Relaxed crystal structures

La2ON (R-3m), relaxed in r2SCAN:
{"group": "R-3m", "cell": {"a": 3.691, "c": 18.078}, "sites": [["La", "6c", 0, 0, 0.2518], ["N", "3a", 0, 0, 0], ["O", "3b", 0, 0, 0.5]]}

Y4ON3 (I4/mmm), relaxed in r2SCAN:
{"group": "I4/mmm", "cell": {"a": 4.867, "c": 9.727}, "sites": [["Y", "4c", 0, 0.5, 0], ["Y", "4e", 0, 0, 0.2546], ["O", "2a", 0, 0, 0], ["N", "2b", 0, 0, 0.5], ["N", "4d", 0, 0.5, 0.25]]}

Ac2PS (R-3m), relaxed in r2SCAN:
{"group": "R-3m", "cell": {"a": 4.396, "c": 21.461}, "sites": [["Ac", "6c", 0, 0, 0.2521], ["P", "3a", 0, 0, 0], ["S", "3b", 0, 0, 0.5]]}

La2NTe (P4/nmm), relaxed in r2SCAN:
{"group": "P4/nmm", "origin": 2, "cell": {"a": 4.752, "c": 9.48}, "sites": [["La", "2a", 0.75, 0.25, 0], ["La", "2c", 0.25, 0.25, 0.331], ["Te", "2c", 0.25, 0.25, 0.6972], ["N", "2c", 0.25, 0.25, 0.0927]]}

La2NSe (P4/nmm), relaxed in r2SCAN:
{"group": "P4/nmm", "origin": 2, "cell": {"a": 4.618, "c": 9.202}, "sites": [["La", "2a", 0.75, 0.25, 0], ["La", "2c", 0.25, 0.25, 0.3446], ["Se", "2c", 0.25, 0.25, 0.6969], ["N", "2c", 0.25, 0.25, 0.0998]]}

Ac2NTe (P4/nmm), relaxed in PBEsol:
{"group": "P4/nmm", "origin": 2, "cell": {"a": 4.847, "c": 9.636}, "sites": [["Ac", "2a", 0.75, 0.25, 0], ["Ac", "2c", 0.25, 0.25, 0.3395], ["Te", "2c", 0.25, 0.25, 0.7045], ["N", "2c", 0.25, 0.25, 0.0934]]}

Ac2NTe (P4/nmm), relaxed in r2SCAN:
{"group": "P4/nmm", "origin": 2, "cell": {"a": 4.919, "c": 9.78}, "sites": [["Ac", "2a", 0.75, 0.25, 0], ["Ac", "2c", 0.25, 0.25, 0.337], ["Te", "2c", 0.25, 0.25, 0.702], ["N", "2c", 0.25, 0.25, 0.0919]]}

Ac2NPo (P4/nmm), relaxed in r2SCAN:
{"group": "P4/nmm", "origin": 2, "cell": {"a": 4.985, "c": 9.894}, "sites": [["Ac", "2a", 0.75, 0.25, 0], ["Ac", "2c", 0.25, 0.25, 0.3313], ["Po", "2c", 0.25, 0.25, 0.7005], ["N", "2c", 0.25, 0.25, 0.0891]]}

Sc2ON (Fd-3m), relaxed in r2SCAN:
{"group": "Fd-3m", "origin": 2, "cell": {"a": 8.942}, "sites": [["Sc", "32e", 0.2461, 0.2461, 0.2461], ["N", "16c", 0, 0, 0], ["O", "16d", 0.5, 0.5, 0.5]]}

Sc2ON (P63/mmc), relaxed in r2SCAN:
{"group": "P6_3/mmc", "cell": {"a": 3.131, "c": 10.683}, "sites": [["Sc", "4f", "1/3", "2/3", 0.115], ["N", "2a", 0, 0, 0], ["O", "2d", "1/3", "2/3", 0.75]]}
